Relaxed surfaces of HoGa2 (Imma)

Miller indices refer to the conventional cell with roughly a = 4.2 Å, b = 7.0 Å, c = 8.1 Å. A slab's termination, or an adsorbate's site, needn't be the most stable one. Unless it was free, the lattice is the bulk crystal's, which may come from another functional.

A (103) slab (16 Ga and 8 Ho atoms), relaxed in RPBE:
24
Lattice="7.0368 0 0 -3.5184 7.6431 0 0 0 23.186" pbc="T T F"
Ho 5.278 2.222 7.975
Ga 0.355 7.144 7.998
Ga 3.163 7.144 7.998
Ga 0.36 4.485 8.059
Ga 3.159 4.485 8.059
Ho 1.759 1.85 8.481
Ho -1.759 5.962 10.005
Ga -0.293 3.258 10.423
Ga 3.812 3.258 10.423
Ga 3.819 0.65 10.47
Ga 6.737 0.65 10.47
Ho 1.759 5.609 10.74
Ho 1.759 2.034 12.446
Ga -3.218 6.993 12.716
Ga -0.3 6.993 12.716
Ga -0.293 4.385 12.763
Ga 3.812 4.385 12.763
Ho 5.278 1.681 13.181
Ho 1.759 5.793 14.705
Ga 0.36 3.158 15.127
Ga 3.159 3.158 15.127
Ga 0.355 0.499 15.188
Ga 3.163 0.499 15.188
Ho -1.759 5.421 15.211

A (103) slab with H added as an adsorbate (16 Ga, 1 H and 8 Ho atoms), relaxed in RPBE with the first 12 atoms held:
25
Lattice="7.0368 0 0 -3.5184 7.6431 0 0 0 23.186" pbc="T T F"
Ho 5.278 2.222 6.725
Ga 0.355 7.144 6.748
Ga 3.163 7.144 6.748
Ga 0.36 4.485 6.809
Ga 3.159 4.485 6.809
Ho 1.759 1.85 7.231
Ho -1.759 5.962 8.755
Ga 3.819 0.65 9.22
Ga 6.737 0.65 9.22
Ga -0.293 3.258 9.173
Ga 3.812 3.258 9.173
Ho 1.759 5.609 9.49
Ho 1.776 2.021 11.18
Ga -0.332 4.359 11.5
Ga 3.784 4.369 11.51
Ga -3.216 6.99 11.49
Ga -0.312 6.962 11.464
Ho 5.257 1.654 11.973
Ho 1.706 5.709 13.472
Ga 0.468 2.929 13.743
Ga 3.107 0.436 13.928
Ga 3.199 3.105 13.881
Ga 0.274 0.343 14.019
Ho -1.772 5.352 13.972
H 0.165 4.544 14.673

A (103) slab with H added as an adsorbate (16 Ga, 1 H and 8 Ho atoms), relaxed in RPBE with the first 12 atoms held:
25
Lattice="7.0368 0 0 -3.5184 7.6431 0 0 0 23.186" pbc="T T F"
Ho 5.278 2.222 6.725
Ga 0.355 7.144 6.748
Ga 3.163 7.144 6.748
Ga 0.36 4.485 6.809
Ga 3.159 4.485 6.809
Ho 1.759 1.85 7.231
Ho -1.759 5.962 8.755
Ga 3.819 0.65 9.22
Ga 6.737 0.65 9.22
Ga -0.293 3.258 9.173
Ga 3.812 3.258 9.173
Ho 1.759 5.609 9.49
Ho 1.764 2.009 11.134
Ga -0.312 4.339 11.543
Ga 3.798 4.354 11.525
Ga -0.33 6.955 11.485
Ga 3.823 6.959 11.467
Ho 5.261 1.648 11.998
Ho 1.677 5.747 13.571
Ga 0.422 2.948 13.814
Ga 0.298 0.354 13.934
Ga 3.036 0.547 13.884
Ga 3.159 3.157 13.869
Ho -1.695 5.342 14.059
H 0.147 5.572 15.021

A (112) slab (12 Ga and 6 Ho atoms), relaxed in RPBE:
18
Lattice="5.8543 0 0 -2.6693 7.788 0 0 0 22.3031" pbc="T T F"
Ga 4.917 2.38 7.695
Ga 0.835 4.339 8.012
Ho 0.977 7.463 8.122
Ga 0.705 0.375 8.591
Ho 3.791 5.138 8.738
Ga 2.431 2.375 9.033
Ga 0.615 5.408 10.452
Ho -0.597 2.565 10.781
Ga 2.458 7.253 10.798
Ho 2.156 0.314 11.522
Ga 2.287 3.414 11.505
Ga -1.725 5.259 11.851
Ga 4.983 0.505 13.27
Ho 0.954 5.529 13.565
Ga 0.855 2.504 13.712
Ho 3.768 3.205 14.181
Ga -1.945 6.328 14.291
Ga 2.497 0.499 14.608

A (112) slab with H added as an adsorbate (12 Ga, 1 H and 6 Ho atoms), relaxed in RPBE with the first 9 atoms held:
19
Lattice="5.8543 0 0 -2.6693 7.788 0 0 0 22.3031" pbc="T T F"
Ga 4.917 2.38 6.445
Ga 0.835 4.339 6.762
Ho 0.977 7.463 6.872
Ga 0.705 0.375 7.341
Ho 3.791 5.138 7.488
Ga 2.431 2.375 7.783
Ga 0.615 5.408 9.202
Ho -0.597 2.565 9.531
Ga 2.458 7.253 9.548
Ga 2.32 3.44 10.24
Ho 2.193 0.348 10.309
Ga -1.697 5.276 10.647
Ga 5.023 0.451 11.973
Ho 0.971 5.459 12.281
Ga 0.839 2.479 12.383
Ho 3.753 3.116 12.967
Ga -1.966 6.252 13.139
Ga 2.484 0.451 13.242
H 3.181 1.389 14.453
